Relaxed structures from a DFT study of Ir(CH3NC(CH2)NCH3) adsorbed on Si-terminated IrSi(011) (axes b < a < c)

They can include metastable forms and reference structures, such as a clean host or a free molecule. Learned potentials proposed many of the starting structures, and made any amorphous part.

A slab (C4H8Ir49N2Si48), relaxed in rev-vdW-DF2 with the first 48 atoms held:
111
Lattice="13.176 0 0 -5.5698 11.9409 0 0 0 25" pbc="T T F"
Si 6.923 2.416 6
Si -0.296 2.818 6
Si 2.237 5.401 6
Si 8.194 5.803 6
Si -2.449 8.386 6
Si 3.507 8.788 6
Si 6.04 11.371 6
Si -1.179 11.774 6
Ir 0.398 0.6 6.788
Ir 4.62 2.107 6.788
Ir 8.888 3.585 6.788
Ir -0.066 5.092 6.788
Ir 4.201 6.571 6.788
Ir 8.423 8.078 6.788
Ir -0.485 9.556 6.788
Ir 3.737 11.063 6.788
Ir 6.696 0.194 7.05
Ir 10.963 1.672 7.05
Ir 2.009 3.179 7.05
Ir 6.277 4.657 7.05
Ir -2.677 6.164 7.05
Ir 1.59 7.643 7.05
Ir 5.812 9.15 7.05
Ir -3.096 10.628 7.05
Si 2.703 0.961 7.837
Si 8.66 1.364 7.837
Si 11.193 3.947 7.837
Si 3.973 4.349 7.837
Si 6.506 6.932 7.837
Si -0.713 7.334 7.837
Si 1.82 9.917 7.837
Si 7.777 10.319 7.837
Si 12.434 0.724 8.916
Si 5.215 1.126 8.916
Si 7.747 3.709 8.916
Si 0.528 4.111 8.916
Si 3.061 6.694 8.916
Si 9.018 7.096 8.916
Si -1.625 9.68 8.916
Si 4.331 10.082 8.916
Ir 10.131 0.415 9.704
Ir 1.222 1.894 9.704
Ir 5.444 3.401 9.704
Ir 9.712 4.879 9.704
Ir 0.758 6.386 9.704
Ir 5.025 7.864 9.704
Ir -3.929 9.371 9.704
Ir 0.339 10.849 9.704
Ir 7.523 1.498 9.94
Ir -1.368 2.981 9.911
Ir 2.838 4.485 9.923
Ir 7.114 5.971 9.922
Ir -1.821 7.499 9.947
Ir 2.436 8.963 9.926
Ir 6.627 10.444 9.906
Ir -2.249 11.935 9.87
Si 9.514 2.655 10.731
Si -1.158 5.25 10.738
Si -4.573 11.625 10.661
Si 3.485 2.273 10.769
Si 4.82 5.638 10.756
Si 7.3 8.239 10.777
Si 0.18 8.622 10.764
Si 2.588 11.243 10.797
Si -0.753 11.129 11.756
Si 0.16 2.119 11.93
Si 6.132 2.514 11.89
Si 8.584 5.141 11.897
Si 1.469 5.462 11.902
Si 3.915 8.113 11.884
Si -3.315 8.431 11.867
Si 5.241 11.444 11.871
Ir -3.062 10.777 12.366
Ir 10.992 1.837 12.555
Ir 6.295 4.851 12.615
Ir -2.527 6.233 12.573
Ir 1.586 7.843 12.636
Ir 5.971 9.246 12.607
Ir 6.785 0.32 12.736
Ir 2.166 3.226 12.66
Ir -1.115 8.803 12.728
Ir 7.496 11.795 12.695
Ir 8.374 2.867 12.781
Ir -0.475 4.32 12.802
Ir 3.687 5.877 12.813
Ir 8.011 7.349 12.848
Ir 3.312 10.304 12.831
Ir 4.202 1.363 12.871
Si 9.099 0.648 13.415
Si 10.349 4.03 13.392
Si -0.283 6.614 13.413
Si 5.657 7.048 13.448
Si 4.412 3.637 13.454
Si 1.859 0.906 13.626
Si 8.226 9.671 13.622
Si 1.207 9.864 13.827
Ir -0.733 10.979 14.171
N 2.094 0.363 15.342
H -2.253 8.283 15.455
C -4.563 10.078 15.52
C -3.341 10.919 15.526
N -2.118 10.404 15.65
H 7.738 10.623 15.9
H 4.002 1.156 16.008
H 2.596 2.248 16.097
H 8.735 9.129 16.055
C 2.922 1.207 16.227
C -1.966 9.052 16.196
H -0.911 8.899 16.453
H -2.576 8.922 17.104
H 2.757 0.909 17.273

A slab (C4H8Ir49N2Si48), relaxed in rev-vdW-DF2 with the first 48 atoms held:
111
Lattice="13.176 0 0 -5.5698 11.9409 0 0 0 25" pbc="T T F"
Si 6.923 2.416 6
Si -0.296 2.818 6
Si 2.237 5.401 6
Si 8.194 5.803 6
Si -2.449 8.386 6
Si 3.507 8.788 6
Si 6.04 11.371 6
Si -1.179 11.774 6
Ir 0.398 0.6 6.788
Ir 4.62 2.107 6.788
Ir 8.888 3.585 6.788
Ir -0.066 5.092 6.788
Ir 4.201 6.571 6.788
Ir 8.423 8.078 6.788
Ir -0.485 9.556 6.788
Ir 3.737 11.063 6.788
Ir 6.696 0.194 7.05
Ir 10.963 1.672 7.05
Ir 2.009 3.179 7.05
Ir 6.277 4.657 7.05
Ir -2.677 6.164 7.05
Ir 1.59 7.643 7.05
Ir 5.812 9.15 7.05
Ir -3.096 10.628 7.05
Si 2.703 0.961 7.837
Si 8.66 1.364 7.837
Si 11.193 3.947 7.837
Si 3.973 4.349 7.837
Si 6.506 6.932 7.837
Si -0.713 7.334 7.837
Si 1.82 9.917 7.837
Si 7.777 10.319 7.837
Si 12.434 0.724 8.916
Si 5.215 1.126 8.916
Si 7.747 3.709 8.916
Si 0.528 4.111 8.916
Si 3.061 6.694 8.916
Si 9.018 7.096 8.916
Si -1.625 9.68 8.916
Si 4.331 10.082 8.916
Ir 10.131 0.415 9.704
Ir 1.222 1.894 9.704
Ir 5.444 3.401 9.704
Ir 9.712 4.879 9.704
Ir 0.758 6.386 9.704
Ir 5.025 7.864 9.704
Ir -3.929 9.371 9.704
Ir 0.339 10.849 9.704
Ir 7.527 1.506 9.916
Ir 11.783 2.939 9.913
Ir 2.844 4.502 9.911
Ir 7.11 5.955 9.92
Ir -1.849 7.493 9.879
Ir 2.421 8.942 9.923
Ir 6.665 10.486 9.937
Ir -2.257 11.93 9.919
Si -1.183 5.273 10.613
Si 3.523 2.276 10.728
Si 4.819 5.637 10.746
Si 7.314 8.242 10.726
Si 2.609 11.23 10.744
Si 9.478 2.658 10.779
Si 0.141 8.601 10.769
Si -4.517 11.587 10.773
Si 0.069 2.049 11.77
Si 6.161 2.49 11.902
Si 8.59 5.087 11.922
Si 1.397 5.519 11.9
Si 3.862 8.094 11.894
Si -3.256 8.46 11.871
Si -0.792 11.061 11.885
Si 5.188 11.418 11.858
Ir -2.521 6.217 12.41
Ir 2.11 3.261 12.467
Ir 6.823 0.276 12.599
Ir 10.949 1.795 12.633
Ir -0.531 4.279 12.6
Ir 6.268 4.817 12.6
Ir 5.94 9.21 12.568
Ir -3.116 10.806 12.642
Ir 1.562 7.795 12.651
Ir 4.169 1.319 12.781
Ir 3.656 5.848 12.801
Ir 7.989 7.292 12.776
Ir -1.044 8.808 12.798
Ir 3.279 10.283 12.796
Ir 7.381 11.798 12.778
Ir 8.408 2.908 12.872
Si 4.357 3.598 13.377
Si 5.636 7.013 13.404
Si 8.184 9.573 13.413
Si 0.932 9.983 13.443
Si 9.069 0.619 13.453
Si 10.414 4.095 13.622
Si -0.401 6.541 13.615
Si 2.018 0.933 13.741
Ir 0.116 2.075 14.198
N 10.98 4.149 15.317
H 1.967 4.681 15.343
C -0.855 4.577 15.495
C -0.591 6.04 15.523
N 0.106 3.666 15.585
H -1.442 6.607 15.921
H 0.336 6.315 16.04
H 9.431 2.994 16.114
C 1.419 4.083 16.093
H 11.01 2.16 16.157
C 10.509 3.137 16.276
H 2.007 3.185 16.311
H 1.311 4.672 17.018
H 10.667 3.496 17.304

A slab (C4H8Ir49N2Si48), relaxed in rev-vdW-DF2 with the first 48 atoms held:
111
Lattice="13.176 0 0 -5.5698 11.9409 0 0 0 25" pbc="T T F"
Si 6.923 2.416 6
Si -0.296 2.818 6
Si 2.237 5.401 6
Si 8.194 5.803 6
Si -2.449 8.386 6
Si 3.507 8.788 6
Si 6.04 11.371 6
Si -1.179 11.774 6
Ir 0.398 0.6 6.788
Ir 4.62 2.107 6.788
Ir 8.888 3.585 6.788
Ir -0.066 5.092 6.788
Ir 4.201 6.571 6.788
Ir 8.423 8.078 6.788
Ir -0.485 9.556 6.788
Ir 3.737 11.063 6.788
Ir 6.696 0.194 7.05
Ir 10.963 1.672 7.05
Ir 2.009 3.179 7.05
Ir 6.277 4.657 7.05
Ir -2.677 6.164 7.05
Ir 1.59 7.643 7.05
Ir 5.812 9.15 7.05
Ir -3.096 10.628 7.05
Si 2.703 0.961 7.837
Si 8.66 1.364 7.837
Si 11.193 3.947 7.837
Si 3.973 4.349 7.837
Si 6.506 6.932 7.837
Si -0.713 7.334 7.837
Si 1.82 9.917 7.837
Si 7.777 10.319 7.837
Si 12.434 0.724 8.916
Si 5.215 1.126 8.916
Si 7.747 3.709 8.916
Si 0.528 4.111 8.916
Si 3.061 6.694 8.916
Si 9.018 7.096 8.916
Si -1.625 9.68 8.916
Si 4.331 10.082 8.916
Ir 10.131 0.415 9.704
Ir 1.222 1.894 9.704
Ir 5.444 3.401 9.704
Ir 9.712 4.879 9.704
Ir 0.758 6.386 9.704
Ir 5.025 7.864 9.704
Ir -3.929 9.371 9.704
Ir 0.339 10.849 9.704
Ir 7.543 1.528 9.934
Ir -1.383 2.962 9.91
Ir 2.841 4.499 9.912
Ir 7.093 5.934 9.925
Ir -1.84 7.495 9.903
Ir 2.423 8.941 9.921
Ir 6.643 10.457 9.916
Ir -2.258 11.931 9.916
Si 3.511 2.277 10.732
Si -1.183 5.286 10.655
Si 7.316 8.228 10.738
Si 2.624 11.228 10.738
Si -4.548 11.6 10.74
Si 9.508 2.663 10.78
Si 4.815 5.631 10.761
Si 0.154 8.602 10.769
Si 8.543 5.117 11.788
Si 0.092 2.108 11.856
Si 6.109 2.509 11.867
Si 1.424 5.525 11.927
Si 3.884 8.09 11.89
Si -3.243 8.479 11.856
Si -0.777 11.081 11.889
Si 5.238 11.423 11.877
Ir -2.567 6.263 12.417
Ir 2.144 3.274 12.547
Ir 6.825 0.261 12.589
Ir 10.93 1.825 12.576
Ir -0.525 4.317 12.619
Ir 5.955 9.223 12.571
Ir -3.076 10.809 12.602
Ir 1.582 7.799 12.653
Ir 4.191 1.351 12.793
Ir 8.268 2.83 12.818
Ir 6.317 4.83 12.766
Ir 3.696 5.845 12.82
Ir -1.025 8.815 12.794
Ir 3.3 10.284 12.791
Ir 7.48 11.831 12.795
Ir 7.994 7.371 12.881
Si 9.077 0.617 13.418
Si 1.853 1.066 13.404
Si 8.211 9.629 13.42
Si 0.946 9.989 13.431
Si 4.394 3.609 13.472
Si 5.633 7.053 13.49
Si -0.385 6.554 13.638
Si 10.693 3.733 13.918
Ir 8.821 5.039 14.156
H -2.819 8.068 15.159
H 0.451 3.763 15.484
N -1.677 4.131 15.478
N 10.088 5.971 15.533
C -0.648 6.348 15.646
C -1.843 5.481 15.683
H -0.61 2.368 15.765
C -3.293 7.379 15.882
H 8.806 7.58 15.89
C -0.484 3.439 15.974
H 0.259 5.889 16.057
H -0.776 7.354 16.057
H -2.891 7.579 16.889
H -0.398 3.578 17.062

A slab (C4H8Ir49N2Si48), relaxed in rev-vdW-DF2 with the first 48 atoms held:
111
Lattice="13.176 0 0 -5.5698 11.9409 0 0 0 25" pbc="T T F"
Si 6.923 2.416 6
Si -0.296 2.818 6
Si 2.237 5.401 6
Si 8.194 5.803 6
Si -2.449 8.386 6
Si 3.507 8.788 6
Si 6.04 11.371 6
Si -1.179 11.774 6
Ir 0.398 0.6 6.788
Ir 4.62 2.107 6.788
Ir 8.888 3.585 6.788
Ir -0.066 5.092 6.788
Ir 4.201 6.571 6.788
Ir 8.423 8.078 6.788
Ir -0.485 9.556 6.788
Ir 3.737 11.063 6.788
Ir 6.696 0.194 7.05
Ir 10.963 1.672 7.05
Ir 2.009 3.179 7.05
Ir 6.277 4.657 7.05
Ir -2.677 6.164 7.05
Ir 1.59 7.643 7.05
Ir 5.812 9.15 7.05
Ir -3.096 10.628 7.05
Si 2.703 0.961 7.837
Si 8.66 1.364 7.837
Si 11.193 3.947 7.837
Si 3.973 4.349 7.837
Si 6.506 6.932 7.837
Si -0.713 7.334 7.837
Si 1.82 9.917 7.837
Si 7.777 10.319 7.837
Si 12.434 0.724 8.916
Si 5.215 1.126 8.916
Si 7.747 3.709 8.916
Si 0.528 4.111 8.916
Si 3.061 6.694 8.916
Si 9.018 7.096 8.916
Si -1.625 9.68 8.916
Si 4.331 10.082 8.916
Ir 10.131 0.415 9.704
Ir 1.222 1.894 9.704
Ir 5.444 3.401 9.704
Ir 9.712 4.879 9.704
Ir 0.758 6.386 9.704
Ir 5.025 7.864 9.704
Ir -3.929 9.371 9.704
Ir 0.339 10.849 9.704
Ir 3.321 0.01 9.928
Ir 7.506 1.481 9.905
Ir -1.364 2.986 9.862
Ir 2.836 4.483 9.944
Ir 7.124 5.969 9.908
Ir -1.847 7.469 9.92
Ir 2.43 8.961 9.928
Ir 6.671 10.485 9.946
Si 9.481 2.67 10.653
Si 4.827 5.643 10.723
Si 7.331 8.236 10.739
Si 3.473 2.285 10.804
Si -1.188 5.25 10.783
Si 0.136 8.625 10.755
Si 2.603 11.232 10.798
Si -4.506 11.606 10.776
Si 0.139 2.177 11.756
Si 6.133 2.477 11.879
Si 8.655 5.097 11.93
Si 1.434 5.492 11.899
Si 3.902 8.141 11.901
Si -3.213 8.461 11.893
Si -0.744 11.114 11.892
Si 5.198 11.425 11.854
Ir 11.013 1.843 12.337
Ir 6.305 4.819 12.537
Ir -2.511 6.234 12.632
Ir 1.612 7.831 12.618
Ir 5.977 9.225 12.578
Ir -3.09 10.834 12.644
Ir 6.87 0.298 12.677
Ir 8.38 2.83 12.695
Ir 2.091 3.304 12.743
Ir 4.2 1.353 12.844
Ir 3.688 5.854 12.773
Ir 8.024 7.303 12.801
Ir -0.992 8.866 12.809
Ir 7.382 11.793 12.763
Ir -0.504 4.327 12.924
Ir 3.345 10.356 12.86
Si 4.411 3.639 13.414
Si 5.669 7.014 13.374
Si 8.217 9.598 13.416
Si -0.279 6.621 13.46
Si 0.982 10.027 13.452
Si 9.177 0.739 13.62
Si 10.337 3.943 13.617
Si 2.114 0.9 13.856
Ir 0.157 2 14.192
H 6.015 11.321 15.073
N 10.102 0.929 15.226
C 10.047 3.387 15.501
C 10.749 2.089 15.578
H 4.402 10.821 15.64
H 8.967 3.313 15.685
C 5.152 11.624 15.698
N 12.067 2.027 15.876
H 10.494 4.142 16.158
H -0.431 4.025 16.379
H 5.505 11.754 16.73
C -0.544 3.016 16.813
H 0.449 2.663 17.122
H -1.178 3.088 17.712

A slab (C4H8Ir49N2Si48), relaxed in rev-vdW-DF2 with the first 48 atoms held:
111
Lattice="13.176 0 0 -5.5698 11.9409 0 0 0 25" pbc="T T F"
Si 6.923 2.416 6
Si -0.296 2.818 6
Si 2.237 5.401 6
Si 8.194 5.803 6
Si -2.449 8.386 6
Si 3.507 8.788 6
Si 6.04 11.371 6
Si -1.179 11.774 6
Ir 0.398 0.6 6.788
Ir 4.62 2.107 6.788
Ir 8.888 3.585 6.788
Ir -0.066 5.092 6.788
Ir 4.201 6.571 6.788
Ir 8.423 8.078 6.788
Ir -0.485 9.556 6.788
Ir 3.737 11.063 6.788
Ir 6.696 0.194 7.05
Ir 10.963 1.672 7.05
Ir 2.009 3.179 7.05
Ir 6.277 4.657 7.05
Ir -2.677 6.164 7.05
Ir 1.59 7.643 7.05
Ir 5.812 9.15 7.05
Ir -3.096 10.628 7.05
Si 2.703 0.961 7.837
Si 8.66 1.364 7.837
Si 11.193 3.947 7.837
Si 3.973 4.349 7.837
Si 6.506 6.932 7.837
Si -0.713 7.334 7.837
Si 1.82 9.917 7.837
Si 7.777 10.319 7.837
Si 12.434 0.724 8.916
Si 5.215 1.126 8.916
Si 7.747 3.709 8.916
Si 0.528 4.111 8.916
Si 3.061 6.694 8.916
Si 9.018 7.096 8.916
Si -1.625 9.68 8.916
Si 4.331 10.082 8.916
Ir 10.131 0.415 9.704
Ir 1.222 1.894 9.704
Ir 5.444 3.401 9.704
Ir 9.712 4.879 9.704
Ir 0.758 6.386 9.704
Ir 5.025 7.864 9.704
Ir -3.929 9.371 9.704
Ir 0.339 10.849 9.704
Ir 7.519 1.508 9.908
Ir 2.833 4.498 9.854
Ir 7.111 5.96 9.925
Ir -1.85 7.488 9.917
Ir 2.424 8.944 9.93
Ir 6.646 10.461 9.925
Ir -2.269 11.903 9.909
Ir -1.373 3.006 9.954
Si 3.558 2.24 10.654
Si 9.483 2.662 10.737
Si -1.213 5.307 10.737
Si 4.828 5.614 10.749
Si 2.628 11.233 10.731
Si 7.322 8.242 10.75
Si 0.135 8.614 10.778
Si -4.532 11.567 10.787
Si 0.062 2.008 11.833
Si 1.422 5.503 11.769
Si 6.076 2.507 11.934
Si 8.577 5.123 11.906
Si 3.917 8.098 11.876
Si -3.218 8.469 11.915
Si -0.807 11.04 11.905
Si 5.264 11.427 11.893
Ir 2.074 3.233 12.278
Ir 6.809 0.265 12.546
Ir 10.934 1.819 12.575
Ir 6.226 4.802 12.649
Ir 1.617 7.78 12.635
Ir 5.962 9.219 12.61
Ir 4.128 1.327 12.735
Ir -0.49 4.197 12.687
Ir -2.48 6.226 12.652
Ir -3.092 10.812 12.679
Ir 8.34 2.881 12.795
Ir 3.654 5.847 12.807
Ir 8.007 7.303 12.802
Ir -0.984 8.802 12.845
Ir 3.3 10.287 12.783
Ir 7.499 11.831 12.834
Si 9.064 0.626 13.4
Si 10.353 4.016 13.431
Si 5.649 6.999 13.433
Si 0.984 9.984 13.422
Si 8.222 9.574 13.453
Si 1.871 1.149 13.604
Si 4.184 3.573 13.583
Si -0.255 6.536 13.638
Ir 1.546 5.006 14.306
N 1.651 1.914 15.234
N 3.26 3.842 15.225
C 1.954 3.251 15.496
H -0.415 1.656 15.782
H 0.635 0.234 15.965
H 4.887 4.923 15.991
C 0.597 1.327 16.078
C 1.073 4.153 16.21
H 0.053 3.808 16.382
C 4.054 4.318 16.376
H 4.462 3.453 16.924
H 1.455 4.796 17.008
H 0.771 1.582 17.134
H 3.46 4.934 17.062
